Relaxed structures: I-42m Cu2CdSiTe4(001) on Pnma MoO3(100)

2 cells of Cu2CdSiTe4(001) on 5 of MoO3(100), with [110] along [02-1]; the film is strained by +0.8% and −4.7% in the plane and +2.7% along its normal. The learned potential PET-MAD placed the film on the substrate, for up to three pairs of terminations. DFT then relaxed up to 6 Å on each side of the interface, with the rest of the substrate held and the rest of the film rigid, and the same atoms of each slab alone.

The interface (8 Cd, 16 Cu, 30 Mo, 90 O, 8 Si and 32 Te atoms), relaxed in r2SCAN+rVV10:
184
Lattice="-7.3737 3.9015 0 -3.6869 -7.8029 0 0 0 57.6" pbc="T T F"
O -10.141 -3.789 6.815
O -6.455 -3.789 6.815
O -2.768 -3.789 6.815
O -6.455 0.112 6.815
O -2.768 0.112 6.815
Mo -10.141 -3.619 8.472
Mo -6.454 -3.619 8.472
Mo -2.768 -3.619 8.472
Mo -6.454 0.282 8.472
Mo -2.768 0.282 8.472
O -6.456 -5.787 8.688
O -2.769 -5.787 8.688
O -6.456 -1.886 8.688
O -2.769 -1.886 8.688
O -6.456 2.015 8.688
O -8.299 -3.917 9.013
O -4.612 -3.917 9.013
O -8.299 -0.015 9.013
O -4.612 -0.015 9.013
O -0.925 -0.015 9.013
O -10.143 -3.9 10.85
O -6.456 -3.9 10.85
O -2.77 -3.9 10.85
O -6.456 0.001 10.85
O -2.77 0.001 10.85
O -4.614 -5.923 11.149
O -8.301 -2.022 11.149
O -4.614 -2.022 11.149
O -8.3 1.88 11.149
O -4.614 1.88 11.149
Mo -8.297 -4.194 11.377
Mo -4.61 -4.194 11.377
Mo -8.297 -0.292 11.377
Mo -4.61 -0.292 11.377
Mo -0.923 -0.292 11.377
O -8.296 -4.035 13.042
O -4.609 -4.035 13.042
O -8.296 -0.134 13.042
O -4.609 -0.134 13.042
O -0.922 -0.134 13.042
O -6.452 -5.986 13.637
O -10.139 -2.085 13.637
O -6.452 -2.085 13.637
O -2.765 -2.085 13.637
O -6.452 1.817 13.637
Mo -6.452 -6.152 15.303
Mo -10.139 -2.25 15.303
Mo -6.452 -2.25 15.303
Mo -2.765 -2.25 15.303
Mo -6.452 1.651 15.303
O -10.139 -3.984 15.525
O -6.452 -3.984 15.525
O -2.765 -3.984 15.525
O -6.452 -0.082 15.525
O -2.765 -0.082 15.525
O -4.609 -5.853 15.833
O -8.296 -1.951 15.833
O -4.609 -1.951 15.833
O -0.922 -1.951 15.833
O -4.609 1.95 15.833
O -6.452 -5.852 17.654
O -2.765 -5.852 17.654
O -6.452 -1.95 17.654
O -2.765 -1.95 17.654
O -6.452 1.951 17.654
O -8.296 -3.819 17.962
O -4.609 -3.819 17.962
O -8.296 0.082 17.962
O -4.609 0.082 17.962
O -0.922 0.082 17.962
Mo -4.609 -5.553 18.184
Mo -8.296 -1.651 18.184
Mo -4.609 -1.651 18.184
Mo -0.922 -1.651 18.184
Mo -4.609 2.25 18.184
O -4.609 -5.718 19.85
O -8.296 -1.817 19.85
O -4.609 -1.817 19.85
O -0.922 -1.817 19.85
O -4.609 2.085 19.85
O -10.139 -3.767 20.445
O -6.452 -3.767 20.445
O -2.765 -3.767 20.445
O -6.452 0.134 20.445
O -2.765 0.134 20.445
Mo -10.143 -3.595 22.107
Mo -6.455 -3.596 22.106
Mo -2.756 -3.606 22.106
Mo -6.451 0.299 22.107
Mo -2.777 0.293 22.105
O -6.442 -5.774 22.323
O -2.776 -5.758 22.331
O -6.443 -1.861 22.323
O -2.765 -1.867 22.34
O -6.465 2.035 22.32
O -8.299 -3.878 22.602
O -4.601 0.024 22.647
O -4.598 -3.887 22.697
O -8.303 0.012 22.654
O -0.934 0.016 22.702
O -10.112 -3.912 24.372
O -6.484 -3.918 24.367
O -6.455 -0.002 24.443
O -2.762 -3.887 24.549
O -2.756 0.009 24.581
O -4.593 -5.892 24.84
O -8.298 -2.018 24.798
O -4.614 -2.003 24.75
O -8.289 1.89 24.8
O -4.617 1.859 24.815
Mo -4.635 -4.148 24.938
Mo -0.889 -0.275 24.949
Mo -8.294 -4.183 24.96
Mo -8.282 -0.277 25.011
Mo -4.623 -0.264 25.03
O -8.291 -3.983 26.623
O -4.974 -3.907 26.617
O -0.554 -0.106 26.636
O -4.732 -0.196 26.705
O -8.195 -0.093 26.679
Cu -5.426 -3.224 28.324
Cu -7.479 3.182 28.386
Te -7.482 -2.183 29.253
Te -5.42 2.105 29.256
Te -3.257 -3.841 29.417
Te -2.289 -0.114 29.429
Cd -4.599 -5.884 30.833
Cd -6.455 -0.04 30.762
Si -8.287 -3.942 30.902
Si -2.767 -1.985 31.037
Te -6.576 -4.847 32.566
Te -10.006 -3.04 32.562
Te -4.54 -1.08 32.598
Te -8.369 1.003 32.596
Cu -5.527 -2.967 33.943
Cu -9.216 -1.017 33.909
Cu -3.686 0.933 33.909
Cu -7.371 2.885 33.943
Te -3.755 -4.108 35.375
Te -7.302 -1.828 35.372
Te -1.772 0.123 35.372
Te -5.599 1.745 35.375
Cd -8.295 -3.941 36.95
Cd -2.765 -1.991 36.95
Si -4.608 -5.894 36.976
Si -6.451 -0.042 36.976
Te -6.318 -4.996 38.62
Te -10.271 -2.888 38.622
Te -4.741 -0.937 38.622
Te -8.162 0.856 38.62
Cu -5.529 -2.968 39.962
Cu -9.214 -1.016 39.995
Cu -3.684 0.935 39.995
Cu -7.373 2.884 39.962
Te -3.615 -3.779 41.425
Te -7.442 -2.157 41.428
Te -1.912 -0.206 41.428
Te -5.459 2.073 41.425
Cd -4.608 -5.892 43.002
Si -8.294 -3.944 43.029
Si -2.764 -1.993 43.029
Cd -6.452 -0.04 43.002
Te -6.584 -4.839 44.674
Te -10.005 -3.045 44.672
Te -4.475 -1.095 44.672
Te -8.428 1.013 44.674
Cu -5.527 -2.967 46.048
Cu -9.216 -1.017 46.014
Cu -3.686 0.933 46.014
Cu -7.371 2.885 46.048
Te -3.739 -4.103 47.474
Te -7.321 -1.831 47.475
Te -1.791 0.119 47.475
Te -5.583 1.749 47.474
Si -4.607 -5.895 49.065
Cd -8.295 -3.947 49.108
Cd -2.765 -1.996 49.108
Si -6.451 -0.042 49.065
Te -6.139 -4.771 50.733
Te -10.43 -3.084 50.735
Te -4.9 -1.133 50.735
Te -7.983 1.081 50.733
Cu -9.224 -0.989 50.798
Cu -3.694 0.961 50.798

The strained slab of I-42m Cu2CdSiTe4(001) alone (8 Cd, 16 Cu, 8 Si and 32 Te atoms), relaxed in r2SCAN+rVV10:
64
Lattice="-7.3737 3.9015 0 -3.6869 -7.8029 0 0 0 35.84" pbc="T T F"
Cu -5.519 -2.98 7.087
Cu -7.363 2.873 7.09
Te -3.306 -3.86 7.216
Te -7.733 -2.101 7.217
Te -2.204 -0.15 7.219
Te -5.15 1.993 7.218
Cd -4.599 -5.904 8.743
Cd -6.443 -0.052 8.742
Si -8.285 -3.955 8.887
Si -2.756 -2.006 8.887
Te -6.543 -4.851 10.501
Te -10.03 -3.061 10.499
Te -4.5 -1.111 10.499
Te -8.387 1.002 10.501
Cu -9.21 -1.031 11.834
Cu -3.68 0.92 11.834
Cu -5.521 -2.98 11.868
Cu -7.365 2.872 11.868
Te -3.749 -4.121 13.3
Te -7.296 -1.841 13.298
Te -1.766 0.109 13.298
Te -5.593 1.731 13.3
Si -4.602 -5.908 14.902
Cd -8.289 -3.955 14.875
Cd -2.759 -2.004 14.875
Si -6.445 -0.055 14.902
Te -6.312 -5.009 16.545
Te -10.265 -2.901 16.547
Te -4.735 -0.951 16.547
Te -8.156 0.843 16.545
Cu -5.523 -2.981 17.887
Cu -9.208 -1.029 17.921
Cu -3.678 0.921 17.921
Cu -7.367 2.871 17.887
Te -3.609 -3.792 19.351
Te -7.436 -2.17 19.353
Te -1.906 -0.219 19.353
Te -5.453 2.06 19.351
Cd -4.602 -5.905 20.928
Cd -6.446 -0.053 20.928
Si -8.288 -3.957 20.954
Si -2.758 -2.006 20.954
Te -6.578 -4.852 22.6
Te -9.999 -3.059 22.598
Te -4.469 -1.108 22.598
Te -8.422 1 22.6
Cu -9.21 -1.031 23.94
Cu -3.68 0.92 23.94
Cu -5.521 -2.98 23.974
Cu -7.365 2.872 23.974
Te -3.733 -4.116 25.399
Te -7.315 -1.845 25.401
Te -1.785 0.106 25.401
Te -5.577 1.736 25.399
Si -4.601 -5.908 26.991
Cd -8.289 -3.96 27.033
Cd -2.759 -2.009 27.033
Si -6.445 -0.056 26.991
Te -6.133 -4.784 28.659
Te -10.424 -3.097 28.661
Te -4.894 -1.146 28.661
Cu -9.218 -1.003 28.724
Cu -3.688 0.948 28.724
Te -7.977 1.068 28.659
